Relaxed structures from a DFT study of O on Se's site in free-standing monolayer GeSe (puckered)

They can include metastable forms and reference structures, such as a clean host or a free molecule. Learned potentials proposed many of the starting structures, and made any amorphous part.

A slab (Ge50OSe49), relaxed in rev-vdW-DF2:
100
Lattice="19.7983 0 0 0 21.4263 0 0 0 19" pbc="T T F"
Se 1.984 2.62 8.096
Se 17.816 2.618 8.092
Ge 15.865 0.01 8.248
Ge 0 0.135 8.153
Se 5.929 2.557 8.23
Se 13.868 2.557 8.226
Ge 0.001 4.375 8.167
Se 1.989 6.891 8.222
Se 17.81 6.891 8.221
Ge 3.932 0.013 8.251
Ge 7.911 0.038 8.325
Ge 11.887 0.037 8.324
Se 9.898 2.552 8.264
Ge 3.973 4.34 8.272
Ge 7.915 4.309 8.333
Ge 11.882 4.309 8.331
Ge 15.826 4.339 8.27
Se 5.943 6.85 8.302
Se 9.899 6.835 8.314
Se 13.856 6.849 8.299
Ge 0.001 8.646 8.31
Ge 3.979 8.627 8.342
Ge 15.82 8.627 8.339
Se 1.993 11.147 8.289
Se 5.965 11.14 8.324
Se 9.899 11.14 8.349
Se 13.833 11.141 8.323
Se 17.806 11.147 8.288
Ge 0 12.897 8.347
Se 1.993 15.396 8.28
Se 5.928 15.446 8.333
Se 13.87 15.445 8.333
Se 17.805 15.396 8.28
Se 9.899 15.451 8.34
Ge 0 17.146 8.316
Ge 3.95 17.184 8.34
Ge 15.848 17.183 8.341
Se 1.923 19.728 8.304
Se 5.929 19.697 8.255
Se 9.899 19.708 8.285
Se 13.869 19.696 8.256
Se 17.875 19.727 8.302
Ge 7.924 8.596 8.381
Ge 11.874 8.595 8.38
Ge 3.978 12.9 8.368
Ge 7.931 12.901 8.39
Ge 11.867 12.902 8.39
Ge 15.82 12.9 8.368
Ge 7.917 17.209 8.381
Ge 11.881 17.208 8.381
O 19.796 0.8 10.006
Ge 1.6 1.953 10.531
Ge 18.193 1.954 10.527
Se 3.863 0.42 10.745
Se 15.934 0.423 10.742
Ge 5.854 2.172 10.743
Ge 13.943 2.175 10.74
Se 0 4.694 10.706
Ge 1.972 6.448 10.727
Ge 17.827 6.448 10.725
Se 7.89 0.433 10.837
Se 11.91 0.435 10.836
Ge 9.899 2.172 10.781
Se 3.912 4.661 10.792
Se 15.886 4.661 10.79
Ge 5.902 6.415 10.814
Ge 9.899 6.421 10.826
Ge 13.897 6.415 10.812
Se 0 8.99 10.834
Ge 1.979 10.745 10.804
Ge 5.941 10.734 10.839
Ge 13.858 10.734 10.837
Ge 17.819 10.745 10.803
Ge 1.978 15.03 10.801
Ge 5.941 15.041 10.847
Ge 13.857 15.04 10.848
Ge 17.821 15.03 10.802
Se 0 17.504 10.829
Ge 1.952 19.313 10.817
Ge 17.847 19.314 10.814
Ge 5.91 19.386 10.78
Ge 9.899 19.364 10.81
Ge 13.888 19.385 10.781
Se 7.901 4.669 10.855
Se 11.898 4.669 10.853
Se 3.957 8.982 10.865
Se 7.921 8.969 10.899
Se 11.878 8.969 10.898
Se 15.841 8.981 10.863
Ge 9.9 10.722 10.864
Se 0 13.273 10.865
Se 3.969 13.274 10.885
Se 7.922 13.3 10.908
Se 11.877 13.3 10.908
Se 15.829 13.273 10.885
Ge 9.899 15.069 10.854
Se 3.909 17.611 10.861
Se 7.898 17.617 10.89
Se 11.901 17.617 10.891
Se 15.889 17.611 10.861

A slab (Ge50OSe49, charge -1, net moment 1 μB), relaxed in rev-vdW-DF2:
100
Lattice="19.7983 0 0 0 21.4263 0 0 0 19" pbc="T T F"
Ge 19.786 21.313 7.74
Se 2.008 19.625 7.982
Se 1.993 11.112 8.238
Se 13.824 11.117 8.237
Se 17.819 11.108 8.23
Se 1.996 15.39 8.15
Se 5.954 15.417 8.199
Se 9.933 15.427 8.196
Se 13.89 15.424 8.231
Se 17.795 15.371 8.159
Ge 0.002 17.125 8.173
Ge 3.975 17.163 8.226
Se 5.973 19.698 8.179
Se 9.93 19.702 8.247
Se 13.89 19.738 8.244
Se 17.825 19.711 8.204
Ge 3.994 0.044 8.304
Ge 7.947 0.03 8.336
Se 9.898 2.563 8.323
Se 1.989 6.836 8.331
Se 9.874 6.782 8.331
Se 13.831 6.85 8.297
Se 17.803 6.868 8.316
Ge 11.846 8.576 8.341
Ge 15.822 8.613 8.344
Se 5.961 11.124 8.256
Se 9.879 11.141 8.262
Ge 0.006 12.858 8.266
Ge 3.981 12.87 8.282
Ge 7.916 12.91 8.306
Ge 11.845 12.901 8.308
Ge 15.821 12.862 8.284
Ge 7.932 17.204 8.306
Ge 11.899 17.195 8.301
Ge 15.848 17.164 8.263
Ge 11.902 0.045 8.353
Ge 15.868 0.105 8.397
Se 5.884 2.509 8.355
Se 13.895 2.554 8.354
Ge 0.005 4.266 8.409
Ge 7.873 4.281 8.425
Ge 11.901 4.306 8.407
Ge 15.905 4.291 8.408
Se 5.909 6.78 8.361
Ge 7.888 8.532 8.355
Ge 0.001 8.591 8.355
Ge 3.958 8.566 8.364
Se 1.859 2.495 8.55
Se 17.858 2.529 8.469
Ge 3.83 4.189 8.483
Ge 0.866 0.576 10.126
Ge 1.926 19.321 10.513
Ge 1.98 15.045 10.678
Ge 13.849 15.032 10.746
Ge 17.824 15.032 10.682
Ge 5.94 15.076 10.717
Ge 9.881 15.122 10.722
Se 0 17.495 10.68
Se 3.902 17.601 10.743
Ge 17.86 19.324 10.717
Ge 5.831 19.43 10.713
Se 3.985 0.205 10.827
Ge 9.901 2.144 10.829
Ge 13.848 6.493 10.82
Ge 17.819 6.525 10.848
Se 11.845 9.011 10.848
Ge 1.989 10.77 10.764
Ge 5.948 10.766 10.777
Ge 9.876 10.76 10.78
Ge 13.822 10.782 10.758
Ge 17.804 10.772 10.756
Se 0.006 13.284 10.774
Se 3.965 13.292 10.788
Se 7.914 13.336 10.816
Se 11.874 13.312 10.815
Se 15.839 13.267 10.796
Se 7.931 17.534 10.804
Se 11.92 17.542 10.813
Se 15.915 17.597 10.791
Ge 9.898 19.261 10.764
Ge 13.907 19.364 10.754
Se 15.862 0.336 10.913
Se 7.942 0.356 10.861
Se 11.894 0.386 10.876
Ge 5.86 2.012 10.857
Ge 13.917 2.103 10.866
Se 7.892 4.646 10.933
Se 11.877 4.689 10.914
Se 15.802 4.783 10.904
Se 19.765 4.79 10.92
Ge 5.882 6.402 10.889
Ge 9.872 6.409 10.853
Ge 1.971 6.468 10.858
Se 0.001 9.023 10.865
Se 3.97 9.021 10.871
Se 7.914 8.999 10.855
Se 15.808 9.039 10.853
Se 3.924 4.676 10.96
Ge 17.941 2.287 11.077
O 19.443 1.256 11.26

A slab (Ge50OSe49, charge -2), relaxed in rev-vdW-DF2:
100
Lattice="19.7983 0 0 0 21.4263 0 0 0 19" pbc="T T F"
Se 2 19.597 8.036
Se 17.799 19.598 8.036
Se 2 15.378 8.142
Se 17.798 15.378 8.141
Se 1.992 11.132 8.2
Se 5.942 11.124 8.214
Se 9.899 11.109 8.201
Se 13.856 11.124 8.214
Se 17.806 11.132 8.2
Se 5.969 15.395 8.181
Se 9.899 15.399 8.213
Se 13.829 15.396 8.181
Ge 0 17.102 8.162
Ge 3.918 0.019 8.337
Ge 15.88 0.019 8.337
Se 5.891 2.533 8.331
Se 9.899 2.532 8.324
Se 13.907 2.533 8.331
Se 5.957 6.844 8.283
Se 9.899 6.813 8.303
Se 13.841 6.843 8.283
Se 1.994 6.882 8.252
Se 17.804 6.882 8.252
Ge 0 8.626 8.312
Ge 3.995 8.618 8.328
Ge 7.95 8.601 8.338
Ge 11.849 8.601 8.338
Ge 15.803 8.618 8.327
Ge 0 12.898 8.27
Ge 3.988 12.89 8.281
Ge 7.92 12.908 8.318
Ge 11.878 12.908 8.318
Ge 15.811 12.89 8.281
Ge 3.961 17.194 8.339
Ge 7.927 17.161 8.311
Ge 11.871 17.161 8.311
Ge 15.837 17.195 8.339
Se 5.914 19.69 8.274
Se 9.899 19.721 8.276
Se 13.884 19.69 8.274
Ge 7.885 0.023 8.382
Ge 11.913 0.023 8.382
Se 1.915 2.587 8.379
Se 17.883 2.587 8.379
Ge 3.882 4.287 8.378
Ge 7.885 4.27 8.387
Ge 11.913 4.27 8.387
Ge 15.916 4.287 8.378
Ge 0 4.352 8.356
Ge 0 21.168 8.647
Ge 1.493 19.578 10.513
Ge 18.306 19.578 10.513
Ge 1.983 10.795 10.72
Ge 5.979 10.784 10.736
Ge 9.899 10.837 10.725
Ge 13.819 10.783 10.736
Ge 17.815 10.795 10.72
Ge 2.006 15.046 10.664
Ge 9.899 14.979 10.74
Ge 17.792 15.046 10.664
Ge 5.865 15.165 10.713
Ge 13.933 15.166 10.713
Se 0 17.461 10.665
Se 3.832 0.327 10.835
Se 15.965 0.327 10.835
Ge 5.786 2.06 10.835
Ge 9.899 2.123 10.835
Ge 14.012 2.059 10.835
Ge 9.899 6.425 10.821
Ge 2.034 6.55 10.776
Ge 5.949 6.48 10.799
Ge 13.85 6.48 10.799
Ge 17.764 6.55 10.776
Se 0 9.041 10.821
Se 3.969 9.032 10.838
Se 7.931 9.029 10.839
Se 11.868 9.029 10.839
Se 15.829 9.031 10.838
Se 0 13.27 10.773
Se 3.96 13.294 10.79
Se 7.918 13.258 10.814
Se 11.881 13.259 10.814
Se 15.839 13.294 10.79
Se 3.998 17.418 10.833
Se 15.801 17.419 10.832
Se 7.927 17.527 10.824
Se 11.871 17.527 10.824
Ge 5.853 19.228 10.793
Ge 13.945 19.228 10.793
Ge 9.899 19.292 10.781
Se 7.89 0.384 10.892
Se 11.908 0.384 10.891
Se 7.911 4.685 10.888
Se 11.888 4.685 10.888
Se 0 4.847 10.899
Se 3.962 4.766 10.883
Se 15.836 4.766 10.883
O 0 1.384 10.955
Ge 1.631 2.272 10.964
Ge 18.168 2.271 10.964
